Relaxed crystal structures

Cs2Li2ZrSe4 (C222), relaxed in r2SCAN+rVV10:
{"group": "C222", "cell": {"a": 6.312, "b": 14.13, "c": 6.306}, "sites": [["Cs", "4k", 0.25, 0.25, 0.2689], ["Li", "2a", 0, 0, 0], ["Li", "2c", 0.5, 0, 0.5], ["Zr", "2b", 0, 0.5, 0], ["Se", "8l", 0.2362, 0.4019, 0.7652]]}

Sc2Se3 (C2/m), relaxed in r2SCAN+rVV10:
{"group": "C2/m", "cell": {"a": 6.634, "b": 11.483, "c": 6.623, "beta": 109.55}, "sites": [["Sc", "2b", 0, 0.5, 0], ["Sc", "2c", 0, 0, 0.5], ["Sc", "4h", 0, 0.6662, 0.5], ["Se", "4i", 0.2542, 0, 0.2497], ["Se", "8j", 0.2489, 0.3354, 0.2532]]}

As2Se2S (R-3m), relaxed in r2SCAN+rVV10:
{"group": "R-3m", "cell": {"a": 3.718, "c": 27.741}, "sites": [["S", "3a", 0, 0, 0], ["As", "6c", 0, 0, 0.3924], ["Se", "6c", 0, 0, 0.2212]]}

As2Se2S (P21/m), relaxed in r2SCAN+rVV10:
{"group": "P2_1/m", "cell": {"a": 6.713, "b": 3.697, "c": 9.679, "beta": 102.17}, "sites": [["As", "2e", 0.0976, 0.25, 0.1563], ["As", "2e", 0.3549, 0.25, 0.7864], ["Se", "2e", 0.5346, 0.25, 0.3541], ["Se", "2e", 0.9951, 0.25, 0.6706], ["S", "2e", 0.7799, 0.25, 0.0086]]}

P4Se3 (R3), relaxed in r2SCAN+rVV10:
{"group": "R3", "cell": {"a": 6.548, "c": 16.722}, "sites": [["P", "3a", 0, 0, 0.0618], ["P", "9b", 0.2044, 0.0145, 0.8708], ["Se", "9b", 0.3113, 0.0144, -0.0019]]}

Sb2Se3 (R-3m), relaxed in r2SCAN:
{"group": "R-3m", "cell": {"a": 4.047, "c": 29.97}, "sites": [["Se", "3a", 0, 0, 0], ["Sb", "6c", 0, 0, 0.3963], ["Se", "6c", 0, 0, 0.219]]}

SbAsSe3 (R3m), relaxed in r2SCAN+rVV10:
{"group": "R3m", "cell": {"a": 3.9, "c": 28.533}, "sites": [["Se", "3a", 0, 0, 0], ["Sb", "3a", 0, 0, 0.4007], ["As", "3a", 0, 0, 0.6066], ["Se", "3a", 0, 0, 0.7905], ["Se", "3a", 0, 0, 0.2246]]}

SeS2 (C2), relaxed in r2SCAN:
{"group": "C2", "cell": {"a": 8.12, "b": 4.516, "c": 4.592, "beta": 91.4}, "sites": [["Se", "2a", 0, 0.25, 0], ["S", "4c", 0.0902, 0.9398, 0.3469]]}

As2Se3 (P-3m1), relaxed in r2SCAN+rVV10:
{"group": "P-3m1", "cell": {"a": 3.764, "c": 9.514}, "sites": [["Se", "1a", 0, 0, 0], ["As", "2d", "1/3", "2/3", 0.1845], ["Se", "2d", "1/3", "2/3", 0.6623]]}
